Relaxed structures: F-43m AlAs(110) on C2/m MgV2O6(001)

5 cells of AlAs(110) on 7 of MgV2O6(001), with [1-12] along [1-30]; the film is strained by +0.9% and −2.1% in the plane and +0.1% along its normal. The learned potential PET-MAD placed the film on the substrate, for up to three pairs of terminations. DFT then relaxed up to 6 Å on each side of the interface, with the rest of the substrate held and the rest of the film rigid, and the same atoms of each slab alone.

The interface (45 Al, 45 As, 21 Mg, 126 O and 42 V atoms), relaxed in r2SCAN+rVV10:
279
Lattice="5.2032 4.6212 0 -8.672 13.8636 0 0 0 50.4" pbc="T T F"
O -3.468 5.671 7.253
O 0.001 5.671 7.253
O 3.47 5.671 7.253
O -5.202 10.292 7.253
O -1.733 10.292 7.253
O -6.937 14.914 7.253
O -3.468 14.914 7.253
V 0.003 1.285 7.9
V -1.731 5.907 7.9
V 1.738 5.907 7.9
V -3.466 10.528 7.9
V 0.003 10.528 7.9
V -5.2 15.149 7.9
V -1.731 15.149 7.9
O 0.004 2.837 8.378
O -1.73 7.458 8.378
O 1.739 7.458 8.378
O -6.933 12.079 8.378
O -3.464 12.079 8.378
O 0.004 12.079 8.378
O -5.199 16.701 8.378
O 0.003 0.369 9.3
O -1.731 4.99 9.3
O 1.737 4.99 9.3
O -3.466 9.611 9.3
O 0.003 9.611 9.3
O -5.2 14.233 9.3
O -1.731 14.233 9.3
Mg -0.003 3.938 10.063
Mg 3.465 3.938 10.063
Mg -5.207 8.56 10.063
Mg -1.738 8.56 10.063
Mg 1.731 8.56 10.063
Mg -6.941 13.181 10.063
Mg -3.472 13.181 10.063
O -1.733 2.803 10.767
O 1.736 2.803 10.767
O -3.468 7.424 10.767
O 0.001 7.424 10.767
O -5.202 12.045 10.767
O -1.733 12.045 10.767
O -3.468 16.667 10.767
O 0.001 4.976 11.804
O 3.47 4.976 11.804
O -5.202 9.597 11.804
O -1.733 9.597 11.804
O 1.736 9.597 11.804
O -6.936 14.218 11.804
O -3.467 14.218 11.804
V 1.736 1.974 12.211
V -3.467 6.595 12.211
V 0.002 6.595 12.211
V 3.47 6.595 12.211
V -5.202 11.216 12.211
V -1.733 11.216 12.211
V -3.467 15.837 12.211
O 0 2.224 12.756
O -1.734 6.846 12.756
O 1.734 6.846 12.756
O -6.938 11.467 12.756
O -3.469 11.467 12.756
O 0 11.467 12.756
O -5.203 16.088 12.756
O -1.734 3.664 13.505
O 1.734 3.664 13.505
O -3.469 8.285 13.505
O 0 8.285 13.505
O -5.203 12.906 13.505
O -1.734 12.906 13.505
O -3.469 17.527 13.505
V 0 3.927 14.038
V 3.469 3.927 14.038
V -5.203 8.548 14.038
V -1.734 8.548 14.038
V 1.734 8.548 14.038
V -6.938 13.169 14.038
V -3.469 13.169 14.038
O -3.469 5.557 14.434
O 0 5.557 14.434
O 3.469 5.557 14.434
O -5.203 10.178 14.434
O -1.734 10.178 14.434
O -6.938 14.8 14.434
O -3.469 14.8 14.434
O 0 3.097 15.495
O 3.469 3.097 15.495
O -1.734 7.718 15.495
O 1.734 7.718 15.495
O -6.938 12.339 15.495
O -3.469 12.339 15.495
O 0 12.339 15.495
Mg 1.734 1.963 16.169
Mg -3.469 6.584 16.169
Mg 0 6.584 16.169
Mg 3.469 6.584 16.169
Mg -5.203 11.205 16.169
Mg -1.734 11.205 16.169
Mg -3.469 15.826 16.169
O 0 0.829 16.843
O -1.734 5.45 16.843
O 1.734 5.45 16.843
O -3.469 10.071 16.843
O 0 10.071 16.843
O -5.203 14.692 16.843
O -1.734 14.692 16.843
O -1.734 2.989 17.904
O 1.734 2.989 17.904
O -3.469 7.611 17.904
O 0 7.611 17.904
O -5.203 12.232 17.904
O -1.734 12.232 17.904
O -3.469 16.853 17.904
V -1.734 4.62 18.3
V 1.734 4.62 18.3
V 5.203 4.62 18.3
V -3.469 9.241 18.3
V 0 9.241 18.3
V -5.203 13.862 18.3
V -1.734 13.862 18.3
O 0 4.883 18.834
O 3.469 4.883 18.834
O -5.203 9.504 18.834
O -1.734 9.504 18.834
O 1.734 9.504 18.834
O -6.938 14.125 18.834
O -3.469 14.125 18.834
O 0 1.701 19.582
O -1.734 6.322 19.582
O 1.734 6.322 19.582
O -3.469 10.943 19.582
O 0 10.943 19.582
O -5.203 15.565 19.582
O -1.734 15.565 19.582
V 1.733 1.958 20.093
V -3.474 6.6 20.13
V -0.004 6.61 20.092
V 3.464 6.623 20.071
V -3.466 15.797 20.132
V -5.2 11.15 20.173
V -1.738 11.152 20.194
O 1.759 3.587 20.447
O -1.73 3.625 20.456
O 0.004 8.226 20.537
O -3.447 17.418 20.524
O -3.496 8.209 20.569
O -5.211 12.757 20.627
O -1.753 12.756 20.67
O 0.036 5.795 21.537
O 3.475 5.792 21.513
O -6.929 14.982 21.544
O -3.445 5.793 21.586
O -5.252 10.281 21.606
O -1.792 10.27 21.592
O -3.475 14.948 21.579
Mg 1.771 4.639 22.138
Mg -1.602 4.614 22.223
Mg 5.153 4.683 22.18
Mg 0.259 9.159 22.29
Mg -5.24 13.91 22.286
Mg -3.539 9.174 22.395
Mg -1.786 13.851 22.393
O 0.117 3.496 22.72
O 3.493 3.515 22.84
O 1.999 8.256 22.977
O -7.086 12.861 23.213
O -2.079 8.128 23.343
O -0.1 12.744 23.314
O -3.584 12.834 23.299
O 1.927 5.707 23.801
O -0.043 1.085 23.861
O -1.326 5.617 23.944
O -0.32 10.165 23.891
O -5.306 14.975 23.971
O -3.864 10.365 24.053
O -2.069 15.067 24.068
V 0.067 2.686 24.194
V -5.368 16.575 24.292
V 1.947 7.226 24.356
V -1.496 7.114 24.533
V -0.071 11.627 24.559
V -3.694 11.86 24.642
V -7.25 11.977 24.595
O 0.261 7.581 24.752
O -1.439 3.122 24.889
O 1.726 3.137 24.91
O -3.551 6.638 25.16
O -1.949 11.688 25.316
O -3.886 17.02 25.338
O -5.572 12.063 25.388
Al 4.434 4.267 26.839
As 2.573 6.03 26.785
As -3.55 13.935 26.776
As -7.352 14.62 26.783
As -4.983 8.495 26.884
Al -3.553 6.565 26.986
Al -5.683 12.904 27.043
As -1.25 7.101 27.098
Al -1.95 12.172 27.087
Al 0.391 5.38 27.404
Al 2.866 7.478 28.774
As 1.398 9.459 28.765
Al 1.627 1.904 28.872
Al -0.855 8.622 28.943
As -2.389 10.491 28.856
As -6.204 11.382 28.914
Al -3.24 15.01 28.927
As -4.843 16.838 28.856
As -0.053 3.692 28.994
Al -4.636 9.555 29.009
Al -3.44 6.165 30.847
Al 4.166 4.346 30.871
Al 0.342 5.251 30.903
As 2.584 6.216 30.877
As -1.197 7.152 30.885
As -4.975 8.065 30.913
Al -2.038 11.773 30.914
Al -5.868 12.698 30.931
As -3.606 13.629 30.916
As -7.45 14.529 30.937
Al 1.582 2.044 32.904
As 0.019 3.911 32.904
Al 2.97 7.59 32.904
Al -0.846 8.514 32.904
Al -4.661 9.438 32.904
As 1.406 9.456 32.904
As -2.41 10.381 32.904
As -6.225 11.305 32.904
Al -3.274 14.984 32.904
As -4.838 16.85 32.904
Al 4.184 4.355 34.911
Al 0.368 5.279 34.911
Al -3.447 6.203 34.911
As 2.62 6.222 34.911
As -1.196 7.146 34.911
As -5.011 8.07 34.911
Al -2.06 11.749 34.911
Al -5.875 12.673 34.911
As -3.624 13.616 34.911
As -7.439 14.54 34.911
Al 1.582 2.044 36.918
As 0.019 3.911 36.917
Al 2.97 7.59 36.918
Al -0.846 8.514 36.918
Al -4.661 9.438 36.918
As 1.406 9.456 36.917
As -2.41 10.381 36.917
As -6.225 11.305 36.917
Al -3.274 14.984 36.918
As -4.838 16.85 36.917
Al 4.184 4.372 38.901
Al 0.368 5.296 38.901
Al -3.448 6.22 38.901
As 2.624 6.25 38.942
As -1.192 7.175 38.942
As -5.008 8.099 38.942
Al -2.06 11.766 38.901
Al -5.876 12.69 38.901
As -3.62 13.644 38.942
As -7.436 14.569 38.942
As 0.011 3.905 40.903
As 1.399 9.451 40.903
As -2.417 10.375 40.903
As -6.233 11.299 40.903
As -4.845 16.845 40.903
Al 1.571 2.031 41.021
Al 2.958 7.576 41.021
Al -0.857 8.501 41.021
Al -4.673 9.425 41.021
Al -3.285 14.97 41.021
Al 4.283 4.78 42.454
Al 0.468 5.704 42.454
Al -3.348 6.628 42.454
Al -1.961 12.174 42.454
Al -5.776 13.098 42.454
As 2.656 6.39 43.147
As -1.16 7.314 43.147
As -4.976 8.239 43.147
As -3.588 13.784 43.147
As -7.404 14.708 43.147

The strained slab of F-43m AlAs(110) alone (45 Al and 45 As atoms), relaxed in r2SCAN+rVV10:
90
Lattice="5.2032 4.6212 0 -8.672 13.8636 0 0 0 30.24" pbc="T T F"
As 2.666 6.395 6.886
As -1.15 7.319 6.887
As -4.966 8.243 6.887
As -3.578 13.79 6.887
As -7.394 14.714 6.887
Al 4.293 4.789 7.589
Al 0.477 5.713 7.586
Al -3.339 6.636 7.587
Al -1.951 12.183 7.588
Al -5.767 13.108 7.587
Al 1.588 2.036 9.011
Al 2.975 7.581 9.01
Al -0.841 8.506 9.01
Al -4.658 9.43 9.011
Al -3.27 14.976 9.011
As 0.026 3.908 9.129
As 1.412 9.453 9.13
As -2.404 10.378 9.129
As -6.219 11.302 9.129
As -4.832 16.847 9.13
Al 4.195 4.371 11.131
Al 0.38 5.295 11.131
Al -3.436 6.219 11.131
As 2.635 6.25 11.087
As -1.181 7.174 11.088
As -4.996 8.097 11.089
Al -2.049 11.765 11.13
Al -5.864 12.689 11.131
As -3.61 13.643 11.088
As -7.424 14.567 11.088
Al 1.59 2.045 13.112
As 0.026 3.911 13.112
Al 2.977 7.59 13.112
Al -0.838 8.514 13.112
Al -4.654 9.439 13.112
As 1.413 9.457 13.112
As -2.402 10.381 13.112
As -6.218 11.305 13.112
Al -3.267 14.984 13.112
As -4.83 16.851 13.112
Al 4.191 4.355 15.119
Al 0.376 5.28 15.119
Al -3.44 6.204 15.119
As 2.628 6.222 15.118
As -1.188 7.146 15.118
As -5.004 8.07 15.118
Al -2.052 11.749 15.119
Al -5.868 12.674 15.119
As -3.616 13.616 15.118
As -7.432 14.54 15.118
Al 1.59 2.045 17.125
As 0.026 3.911 17.125
Al 2.977 7.59 17.125
Al -0.838 8.514 17.125
Al -4.654 9.439 17.125
As 1.413 9.457 17.125
As -2.402 10.381 17.125
As -6.218 11.305 17.125
Al -3.267 14.984 17.125
As -4.83 16.851 17.125
Al 4.191 4.372 19.108
Al 0.375 5.296 19.108
Al -3.441 6.221 19.108
As 2.631 6.251 19.149
As -1.185 7.175 19.149
As -5 8.099 19.149
Al -2.053 11.766 19.108
Al -5.869 12.69 19.108
As -3.613 13.645 19.149
As -7.428 14.569 19.149
As 0.018 3.906 21.11
As 1.406 9.451 21.11
As -2.41 10.375 21.11
As -6.226 11.3 21.11
As -4.838 16.845 21.11
Al 1.578 2.031 21.229
Al 2.966 7.577 21.229
Al -0.85 8.501 21.229
Al -4.666 9.425 21.229
Al -3.278 14.971 21.229
Al 4.291 4.78 22.661
Al 0.475 5.705 22.661
Al -3.341 6.629 22.661
Al -1.953 12.174 22.661
Al -5.769 13.098 22.661
As 2.663 6.391 23.354
As -1.153 7.315 23.354
As -4.968 8.239 23.354
As -3.581 13.785 23.354
As -7.396 14.709 23.354
